Relaxed structures: P4mm BaTiO3(210) on Fm-3m Li3Sb(111)

2 cells of BaTiO3(210) on 4 of Li3Sb(111), with [001] along [11-2]; the film is strained by +3.8% and −1.0% in the plane and +0.6% along its normal. The learned potential PET-MAD placed the film on the substrate, for up to three pairs of terminations. DFT then relaxed up to 6 Å on each side of the interface, with the rest of the substrate held and the rest of the film rigid, and the same atoms of each slab alone.

The interface (22 Ba, 72 Li, 66 O, 24 Sb and 22 Ti atoms), relaxed in r2SCAN+rVV10:
206
Lattice="-6.9215 -3.9962 0 4.6144 -7.9923 0 0 0 56" pbc="T T F"
Li 2.293 -4.01 6.966
Li -0.014 -0.013 6.966
Li -2.163 -6.582 7.391
Li -4.47 -2.586 7.391
Li 2.133 -6.767 7.499
Li -0.175 -2.771 7.499
Sb -2.381 -9.37 8.118
Sb -4.688 -5.374 8.118
Sb 0.051 -5.304 8.378
Sb -2.256 -1.308 8.378
Li -0.039 -8.023 9.003
Li -2.347 -4.027 9.003
Li -4.604 -7.988 9.404
Li -6.911 -3.992 9.404
Li 2.213 -6.719 10.206
Li -0.094 -2.723 10.206
Li -2.199 -6.615 10.257
Li -4.506 -2.619 10.257
Li -2.319 -9.338 11.067
Li -4.626 -5.342 11.067
Li 0.023 -5.318 11.166
Li -2.284 -1.322 11.166
Sb 0 -7.992 12.073
Sb -2.307 -3.996 12.073
Sb 2.307 -3.996 12.073
Sb 0 0 12.073
Li -2.307 -6.66 13.015
Li 2.307 -6.66 13.015
Li -4.614 -2.664 13.015
Li 0 -2.664 13.015
Li -2.307 -9.324 13.957
Li -4.614 -5.328 13.957
Li 0 -5.328 13.957
Li -2.307 -1.332 13.957
Li 0 -7.992 14.899
Li -2.307 -3.996 14.899
Li 2.307 -3.996 14.899
Li 0 0 14.899
Sb -2.307 -6.66 15.841
Sb 2.307 -6.66 15.841
Sb -4.614 -2.664 15.841
Sb 0 -2.664 15.841
Li -2.307 -9.324 16.783
Li -4.614 -5.328 16.783
Li 0 -5.328 16.783
Li -2.307 -1.332 16.783
Li 0 -7.992 17.725
Li -2.307 -3.996 17.725
Li 2.307 -3.996 17.725
Li 0 0 17.725
Li -2.307 -6.66 18.667
Li 2.307 -6.66 18.667
Li -4.614 -2.664 18.667
Li 0 -2.664 18.667
Sb -2.307 -9.324 19.608
Sb -4.614 -5.328 19.608
Sb 0 -5.328 19.608
Sb -2.307 -1.332 19.608
Li 0 -7.992 20.55
Li -2.307 -3.996 20.55
Li 2.307 -3.996 20.55
Li 0 0 20.55
Li -2.307 -6.66 21.492
Li 2.307 -6.66 21.492
Li -4.614 -2.664 21.492
Li 0 -2.664 21.492
Li -2.307 -9.324 22.434
Li -4.614 -5.328 22.434
Li 0 -5.328 22.434
Li -2.307 -1.332 22.434
Sb -4.574 -8.01 23.321
Sb 4.582 -7.984 23.318
Sb -2.267 -3.957 23.338
Sb -0.04 -8.039 23.358
Li 2.233 -6.627 24.174
Li 0.154 -2.647 24.348
Li -2.394 -6.578 24.416
Li -4.617 -2.839 24.387
Li 2.37 -9.233 24.939
Li -2.346 -9.477 25.179
Li 0.003 -5.316 25.568
Li -0.028 -8.025 26.175
Li -2.357 -3.97 26.194
Li 0.034 -0.087 26.23
Li -4.538 -8.009 26.253
Sb 2.36 -6.721 26.851
Li -4.612 -5.375 26.912
Sb -0.041 -2.844 27.116
Sb -0.092 -10.61 27.268
Sb -2.161 -6.578 27.315
Li -2.29 -1.328 27.535
Li -2.419 -9.295 28.027
Li 0.3 -5.682 28.529
Li -0.158 -8.3 29.133
Li -3.496 -7.329 29.509
Li 2.826 -6.5 29.473
O -2.753 -9.066 29.978
Ba -3.054 -3.855 30.032
O 0.968 -6.898 30.073
Ba 0.265 -1.627 30.206
O -0.047 -9.234 30.914
O 3.487 -7.459 30.963
O -4.065 -6.224 31.024
Ti -1.742 -10.12 31.123
O -0.587 -4.141 31.138
Ti 1.687 -8.152 31.219
O -5.376 -3.825 31.764
O -2.044 -1.893 31.778
Ba -1.395 -6.722 31.874
Ba 1.972 -4.74 31.932
O -2.203 -9.435 32.712
Ti -4.556 -5.363 32.732
Ti -1.127 -3.377 32.73
O 1.282 -7.434 32.803
O -2.767 -4.434 32.777
O 0.69 -2.368 32.791
Ba 0.439 -10.046 33.717
Ba 3.913 -8.03 33.728
O -3.556 -7.061 33.672
O -0.102 -5.071 33.7
O -0.91 -7.626 34.51
O 2.559 -5.612 34.519
O -4.945 -4.611 34.514
Ti -2.78 -8.494 34.606
Ti 0.683 -6.517 34.624
O -1.507 -2.597 34.553
Ba 1.072 -3.149 35.449
O -1.708 -10.271 35.468
O 1.746 -8.257 35.487
Ba -2.379 -5.147 35.452
O -3.081 -7.854 36.305
O 0.38 -5.856 36.305
O -3.626 -2.838 36.335
O -0.165 -0.84 36.335
Ti -5.58 -3.739 36.368
Ti -2.119 -1.741 36.368
Ba -0.527 -8.388 37.245
Ba 2.933 -6.39 37.245
O -4.455 -5.494 37.264
O -0.994 -3.496 37.264
O -1.235 -11.051 38.094
O 2.225 -9.053 38.094
O -1.78 -6.035 38.123
O 1.68 -4.037 38.123
Ti -3.734 -6.936 38.157
Ti -0.274 -4.938 38.157
Ba -3.296 -3.593 39.033
Ba 0.165 -1.595 39.033
O -2.609 -8.691 39.053
O 0.852 -6.693 39.053
Ti -1.889 -10.133 39.945
O 0.065 -9.232 39.912
Ti 1.572 -8.135 39.945
O 3.526 -7.234 39.912
O -4.004 -6.255 39.882
O -0.543 -4.257 39.882
Ba -1.45 -6.79 40.822
Ba 2.011 -4.792 40.822
O -5.377 -3.895 40.841
O -1.917 -1.897 40.841
O -2.158 -9.452 41.671
O 1.302 -7.454 41.671
Ti -4.657 -5.338 41.734
O -2.703 -4.437 41.7
Ti -1.197 -3.34 41.734
O 0.757 -2.438 41.7
Ba 0.396 -9.987 42.61
Ba 3.856 -7.989 42.61
O -3.532 -7.092 42.629
O -0.071 -5.094 42.629
Ti -2.812 -8.535 43.522
O -0.858 -7.633 43.489
Ti 0.649 -6.537 43.522
O 2.603 -5.635 43.489
O -4.927 -4.657 43.459
O -1.466 -2.659 43.459
O -1.631 -10.366 44.479
O 1.83 -8.368 44.479
Ba -2.333 -5.258 44.45
Ba 1.128 -3.26 44.45
O -3.05 -7.906 45.214
O 0.411 -5.908 45.214
Ti -5.487 -3.919 45.249
Ti -2.026 -1.921 45.249
O -3.613 -2.85 45.353
O -0.152 -0.852 45.353
Ba -0.524 -8.376 46.096
Ba 2.936 -6.378 46.096
O -4.485 -5.418 46.156
O -1.024 -3.42 46.156
O -1.807 -6.023 47.013
O 1.654 -4.025 47.013
O -1.224 -11.05 47.249
O 2.236 -9.052 47.249
Ti -3.678 -6.986 47.261
Ti -0.217 -4.987 47.261
O -2.611 -8.709 47.925
O 0.85 -6.711 47.925
Ba -3.176 -3.76 48.021
Ba 0.285 -1.762 48.021
Ti -1.868 -10.111 48.642
Ti 1.593 -8.113 48.642
O -4.104 -6.132 48.699
O -0.643 -4.134 48.699
O 0.138 -9.276 49.072
O 3.599 -7.278 49.072

The strained slab of P4mm BaTiO3(210) alone (22 Ba, 66 O and 22 Ti atoms), relaxed in r2SCAN+rVV10:
110
Lattice="-6.9215 -3.9962 0 4.6144 -7.9923 0 0 0 32" pbc="T T F"
O -2.55 -8.82 6.581
O 0.91 -6.822 6.582
Ba -3.246 -3.63 6.691
Ba 0.215 -1.632 6.691
O 0.104 -9.411 7.33
O 3.565 -7.413 7.33
O -4.135 -6.037 7.388
O -0.674 -4.039 7.388
Ti -1.83 -10.068 7.526
Ti 1.631 -8.07 7.526
Ba -1.458 -6.747 7.993
Ba 2.003 -4.749 7.993
O -5.403 -3.87 8.196
O -1.942 -1.872 8.196
Ti -4.58 -5.377 9.111
O -2.766 -4.397 9.139
Ti -1.119 -3.379 9.111
O 0.694 -2.399 9.139
O -2.176 -9.419 9.185
O 1.285 -7.421 9.185
O -3.566 -7.043 9.999
O -0.106 -5.045 9.999
Ba 0.422 -10.002 10.083
Ba 3.883 -8.004 10.083
Ti -2.836 -8.496 10.898
O -0.9 -7.581 10.873
Ti 0.624 -6.498 10.898
O 2.561 -5.583 10.873
O -4.948 -4.612 10.913
O -1.488 -2.614 10.913
Ba -2.383 -5.165 11.784
Ba 1.078 -3.167 11.784
O -1.7 -10.277 11.854
O 1.761 -8.279 11.854
O -3.078 -7.858 12.649
O 0.383 -5.86 12.649
Ti -5.577 -3.743 12.712
O -3.623 -2.842 12.678
Ti -2.116 -1.745 12.712
O -0.162 -0.844 12.678
Ba -0.524 -8.392 13.588
Ba 2.937 -6.394 13.588
O -4.451 -5.498 13.607
O -0.99 -3.5 13.607
O -1.232 -11.055 14.437
O 2.229 -9.056 14.437
Ti -3.731 -6.94 14.5
O -1.777 -6.039 14.467
Ti -0.27 -4.942 14.5
O 1.684 -4.041 14.467
O -2.605 -8.695 15.396
O 0.856 -6.697 15.396
Ba -3.292 -3.597 15.377
Ba 0.169 -1.599 15.377
O -4 -6.259 16.226
O -0.54 -4.261 16.226
Ti -1.885 -10.137 16.289
O 0.069 -9.236 16.255
Ti 1.576 -8.139 16.289
O 3.53 -7.238 16.255
Ba -1.446 -6.794 17.165
Ba 2.014 -4.796 17.165
O -5.374 -3.899 17.184
O -1.913 -1.901 17.184
O -2.155 -9.456 18.014
O 1.306 -7.458 18.014
O -2.7 -4.44 18.044
O 0.761 -2.442 18.044
Ti -4.654 -5.342 18.077
Ti -1.193 -3.344 18.077
Ba 0.399 -9.991 18.954
Ba 3.86 -7.992 18.954
O -3.528 -7.096 18.973
O -0.067 -5.098 18.973
O -0.854 -7.637 19.832
O 2.607 -5.639 19.832
O -4.923 -4.661 19.802
O -1.463 -2.663 19.802
Ti -2.808 -8.539 19.865
Ti 0.653 -6.54 19.865
O -1.627 -10.37 20.822
O 1.834 -8.372 20.822
Ba -2.329 -5.262 20.794
Ba 1.131 -3.264 20.794
O -3.046 -7.91 21.558
O 0.415 -5.912 21.558
Ti -5.483 -3.923 21.592
Ti -2.023 -1.925 21.592
O -3.61 -2.854 21.696
O -0.149 -0.856 21.696
Ba -0.521 -8.38 22.44
Ba 2.94 -6.382 22.44
O -4.482 -5.422 22.5
O -1.021 -3.424 22.5
O -1.804 -6.027 23.356
O 1.657 -4.029 23.356
O -1.221 -11.054 23.592
O 2.24 -9.056 23.592
Ti -3.674 -6.989 23.605
Ti -0.213 -4.991 23.605
O -2.608 -8.713 24.269
O 0.853 -6.715 24.269
Ba -3.172 -3.764 24.364
Ba 0.288 -1.766 24.364
Ti -1.864 -10.115 24.985
Ti 1.597 -8.117 24.985
O -4.1 -6.136 25.043
O -0.639 -4.138 25.043
O 0.142 -9.28 25.415
O 3.602 -7.282 25.415

The interface (22 Ba, 72 Li, 66 O, 24 Sb and 22 Ti atoms), relaxed in r2SCAN+rVV10:
206
Lattice="-6.9215 -3.9962 0 4.6144 -7.9923 0 0 0 56" pbc="T T F"
Li 2.293 -4.01 7.251
Li -0.014 -0.013 7.251
Li -2.163 -6.582 7.675
Li -4.47 -2.586 7.675
Li 2.133 -6.767 7.783
Li -0.175 -2.771 7.783
Sb -2.381 -9.37 8.403
Sb -4.688 -5.374 8.403
Sb 0.051 -5.304 8.662
Sb -2.256 -1.308 8.662
Li -0.039 -8.023 9.287
Li -2.347 -4.027 9.287
Li -4.604 -7.988 9.689
Li -6.911 -3.992 9.689
Li 2.213 -6.719 10.49
Li -2.199 -6.615 10.541
Li -0.094 -2.723 10.49
Li -4.506 -2.619 10.541
Li -2.319 -9.338 11.351
Li -4.626 -5.342 11.351
Li 0.023 -5.318 11.451
Li -2.284 -1.322 11.451
Sb 0 -7.992 12.357
Sb -2.307 -3.996 12.357
Sb 2.307 -3.996 12.357
Sb 0 0 12.357
Li -2.307 -6.66 13.299
Li 2.307 -6.66 13.299
Li -4.614 -2.664 13.299
Li 0 -2.664 13.299
Li -2.307 -9.324 14.241
Li -4.614 -5.328 14.241
Li 0 -5.328 14.241
Li -2.307 -1.332 14.241
Li 0 -7.992 15.183
Li -2.307 -3.996 15.183
Li 2.307 -3.996 15.183
Li 0 0 15.183
Sb -2.307 -6.66 16.125
Sb 2.307 -6.66 16.125
Sb -4.614 -2.664 16.125
Sb 0 -2.664 16.125
Li -2.307 -9.324 17.067
Li -4.614 -5.328 17.067
Li 0 -5.328 17.067
Li -2.307 -1.332 17.067
Li 0 -7.992 18.009
Li -2.307 -3.996 18.009
Li 2.307 -3.996 18.009
Li 0 0 18.009
Li -2.307 -6.66 18.951
Li 2.307 -6.66 18.951
Li -4.614 -2.664 18.951
Li 0 -2.664 18.951
Sb -2.307 -9.324 19.893
Sb -4.614 -5.328 19.893
Sb 0 -5.328 19.893
Sb -2.307 -1.332 19.893
Li 0 -7.992 20.835
Li -2.307 -3.996 20.835
Li 2.307 -3.996 20.835
Li 0 0 20.835
Li -2.307 -6.66 21.776
Li 2.307 -6.66 21.776
Li -4.614 -2.664 21.776
Li 0 -2.664 21.776
Li -2.307 -9.324 22.718
Li -4.614 -5.328 22.718
Li 0 -5.328 22.718
Li -2.307 -1.332 22.718
Sb -2.339 -3.992 23.519
Sb -0.016 -8.056 23.636
Sb -4.57 -7.909 23.605
Sb -0.01 -0.033 23.699
Li 2.126 -6.53 24.511
Li -2.168 -6.59 24.625
Li -0.035 -2.802 24.615
Li -4.595 -2.661 24.617
Li -4.59 -5.271 25.42
Li -2.449 -9.335 25.503
Li 2.374 -9.154 25.645
Li -2.287 -4.04 26.133
Li 2.262 -3.937 26.455
Li 0.023 -8.052 26.562
Li -6.838 -3.962 26.636
Sb 2.445 -6.517 27.125
Li 0.004 -5.375 27.151
Sb -2.381 -6.704 27.507
Sb -4.445 -2.875 27.485
Sb -0.293 -2.639 27.548
Li -4.893 -5.723 28.233
Li -1.937 -9.414 28.529
Li -2.247 -4.158 28.477
Li 2.252 -8.614 28.59
Li 2.249 -5.894 29.682
Li -0.698 -7.525 30.074
O -5.057 -6.455 30.057
O -1.748 -4.527 30.197
O -1.25 -9.422 30.305
O 2.239 -7.749 30.338
Ti -0.025 -3.767 30.265
Ti -3.357 -5.873 30.39
O 0.919 -5.208 30.892
Ba -6.632 -4.191 30.88
Ba -3.284 -2.256 31.059
O -2.508 -7.22 31.179
O -0.424 -2.747 31.728
O -3.923 -4.807 31.869
O -3.401 -9.884 31.978
Ti -1.789 -8.984 31.977
O 0.081 -7.806 31.996
Ti 1.746 -7.012 31.969
O -0.742 -10.509 32.828
O 2.72 -8.492 32.876
Ba -4.796 -7.529 32.862
Ba -1.291 -5.496 32.91
O 1.35 -6.048 33.733
O -6.118 -5.074 33.661
Ti -4.553 -4.059 33.732
O -2.62 -3.063 33.656
O -2.118 -8.067 33.773
Ti -1.084 -2.003 33.758
Ba -2.996 -10.632 34.633
Ba 0.448 -8.644 34.626
O -3.493 -5.711 34.611
O -0.018 -3.71 34.605
O -4.842 -3.333 35.45
O -1.381 -1.335 35.45
O -4.233 -8.307 35.479
Ti -2.726 -7.21 35.513
O -0.772 -6.309 35.479
Ti 0.735 -5.212 35.513
O -1.601 -8.965 36.408
O 1.86 -6.967 36.408
Ba -5.748 -5.865 36.389
Ba -2.288 -3.867 36.389
O -2.996 -6.529 37.238
O 0.465 -4.532 37.238
O -2.387 -11.504 37.268
Ti -0.88 -10.407 37.301
O 1.074 -9.506 37.268
Ti 2.58 -8.409 37.301
Ba -3.903 -9.062 38.178
Ba -0.442 -7.064 38.178
O -4.369 -4.17 38.197
O -0.908 -2.171 38.197
O -1.15 -9.726 39.026
O 2.311 -7.728 39.026
O -5.156 -6.709 39.056
Ti -3.649 -5.612 39.089
O -1.695 -4.711 39.056
Ti -0.188 -3.614 39.089
O -2.523 -7.367 39.985
O 0.937 -5.368 39.985
Ba -6.671 -4.267 39.966
Ba -3.21 -2.269 39.966
O -3.31 -9.906 40.844
O 0.151 -7.908 40.844
O -3.919 -4.931 40.815
O -0.458 -2.933 40.815
Ti -1.803 -8.809 40.878
Ti 1.657 -6.811 40.878
O -0.678 -10.563 41.773
O 2.783 -8.565 41.773
Ba -4.825 -7.464 41.754
Ba -1.365 -5.465 41.754
O -2.073 -8.128 42.603
O 1.388 -6.13 42.603
O -6.079 -5.11 42.633
O -2.618 -3.112 42.633
Ti -4.572 -4.013 42.666
Ti -1.111 -2.015 42.666
Ba -2.98 -10.661 43.543
Ba 0.481 -8.662 43.543
O -3.446 -5.768 43.562
O 0.014 -3.77 43.562
O -4.232 -8.3 44.422
Ti -2.709 -7.282 44.4
O -0.771 -6.302 44.422
Ti 0.752 -5.284 44.4
O -4.843 -3.34 44.385
O -1.383 -1.342 44.385
O -1.622 -8.916 45.347
O 1.839 -6.918 45.347
Ba -5.754 -5.839 45.283
Ba -2.294 -3.841 45.283
O -3.007 -6.51 46.147
O 0.454 -4.512 46.147
O -2.437 -11.486 46.186
Ti -0.831 -10.37 46.243
O 1.024 -9.488 46.186
Ti 2.63 -8.372 46.243
O -4.423 -4.059 47.22
O -0.962 -2.061 47.22
Ba -3.861 -9.114 47.411
Ba -0.401 -7.115 47.411
Ti -3.473 -5.83 47.799
Ti -0.012 -3.832 47.799
O -1.11 -9.816 47.962
O 2.351 -7.818 47.962
O -5.289 -6.529 47.966
O -1.828 -4.531 47.966
Ba -6.591 -4.331 48.623
Ba -3.13 -2.333 48.623
O -2.702 -7.029 48.785
O 0.759 -5.031 48.785

The strained slab of P4mm BaTiO3(210) alone (22 Ba, 66 O and 22 Ti atoms), relaxed in r2SCAN+rVV10:
110
Lattice="-6.9215 -3.9962 0 4.6144 -7.9923 0 0 0 32" pbc="T T F"
O -5.204 -6.525 6.537
O -1.744 -4.527 6.538
O -1.163 -9.768 7.041
O 2.298 -7.77 7.042
Ti -3.5 -5.872 6.983
Ti -0.039 -3.874 6.983
O -2.64 -7.226 7.719
O 0.82 -5.228 7.718
Ba -6.723 -4.158 7.668
Ba -3.262 -2.159 7.668
Ti -1.759 -8.911 8.431
Ti 1.702 -6.913 8.431
O -3.952 -4.867 8.375
O -0.492 -2.869 8.375
O -3.368 -9.857 8.674
O 0.092 -7.858 8.674
O -0.704 -10.551 9.537
O 2.757 -8.553 9.537
Ba -4.793 -7.561 9.581
Ba -1.332 -5.563 9.582
O -6.112 -5.112 10.312
O -2.651 -3.114 10.312
Ti -4.58 -3.993 10.439
Ti -1.119 -1.995 10.439
O -2.144 -8.02 10.464
O 1.317 -6.022 10.464
Ba -3.036 -10.586 11.24
Ba 0.425 -8.588 11.24
O -3.508 -5.709 11.303
O -0.047 -3.711 11.302
O -4.864 -3.332 12.126
O -1.404 -1.334 12.126
O -4.256 -8.307 12.156
Ti -2.749 -7.21 12.189
O -0.795 -6.309 12.156
Ti 0.712 -5.212 12.189
O -1.623 -8.965 13.085
O 1.837 -6.967 13.085
Ba -5.771 -5.865 13.066
Ba -2.311 -3.867 13.066
O -2.41 -11.504 13.944
O 1.051 -9.506 13.944
O -3.019 -6.529 13.915
O 0.442 -4.531 13.915
Ti -0.903 -10.407 13.977
Ti 2.557 -8.409 13.977
Ba -3.925 -9.062 14.854
Ba -0.465 -7.064 14.854
O -4.392 -4.17 14.873
O -0.931 -2.171 14.873
O -1.173 -9.726 15.703
O 2.288 -7.728 15.703
O -5.179 -6.709 15.733
O -1.718 -4.711 15.733
Ti -3.672 -5.612 15.766
Ti -0.211 -3.614 15.766
Ba -6.694 -4.267 16.643
Ba -3.233 -2.268 16.643
O -2.546 -7.366 16.662
O 0.914 -5.368 16.662
O -3.333 -9.906 17.521
O 0.128 -7.907 17.521
O -3.942 -4.931 17.491
O -0.481 -2.933 17.491
Ti -1.826 -8.809 17.554
Ti 1.635 -6.811 17.554
Ba -4.848 -7.463 18.431
Ba -1.388 -5.465 18.431
O -0.701 -10.563 18.45
O 2.76 -8.565 18.45
O -2.096 -8.128 19.28
O 1.365 -6.13 19.28
O -6.102 -5.11 19.309
Ti -4.595 -4.013 19.343
O -2.641 -3.112 19.309
Ti -1.134 -2.015 19.343
Ba -3.003 -10.66 20.219
Ba 0.458 -8.662 20.219
O -3.469 -5.768 20.238
O -0.008 -3.77 20.238
O -4.255 -8.3 21.098
Ti -2.732 -7.282 21.077
O -0.794 -6.302 21.098
Ti 0.729 -5.284 21.077
O -4.866 -3.34 21.062
O -1.405 -1.342 21.062
O -1.645 -8.916 22.024
O 1.816 -6.918 22.024
Ba -5.777 -5.839 21.96
Ba -2.317 -3.841 21.96
O -3.03 -6.51 22.824
O 0.431 -4.512 22.824
O -2.46 -11.486 22.863
Ti -0.854 -10.37 22.919
O 1.001 -9.488 22.863
Ti 2.607 -8.372 22.919
O -4.446 -4.059 23.897
O -0.985 -2.061 23.897
Ba -3.884 -9.114 24.088
Ba -0.424 -7.115 24.088
Ti -3.496 -5.83 24.476
Ti -0.035 -3.832 24.476
O -1.133 -9.816 24.638
O 2.328 -7.818 24.638
O -5.312 -6.529 24.643
O -1.851 -4.531 24.643
Ba -6.614 -4.331 25.299
Ba -3.153 -2.333 25.299
O -2.725 -7.029 25.461
O 0.736 -5.031 25.461
